Relaxed crystal structures

PaB12 (P63/mmc), relaxed in r2SCAN:
{"group": "P6_3/mmc", "cell": {"a": 5.31, "c": 8.623}, "sites": [["Pa", "2a", 0, 0, 0], ["B", "12j", 0.6663, 0.6565, 0.25], ["B", "12k", 0.446, 0.892, 0.0783]]}

NiB12 (R-3m), relaxed in r2SCAN:
{"group": "R-3m", "cell": {"a": 5.108, "c": 12.319}, "sites": [["Ni", "3b", 0, 0, 0.5], ["B", "18h", 0.117, 0.234, 0.8911], ["B", "18h", 0.1891, 0.3782, 0.0259]]}
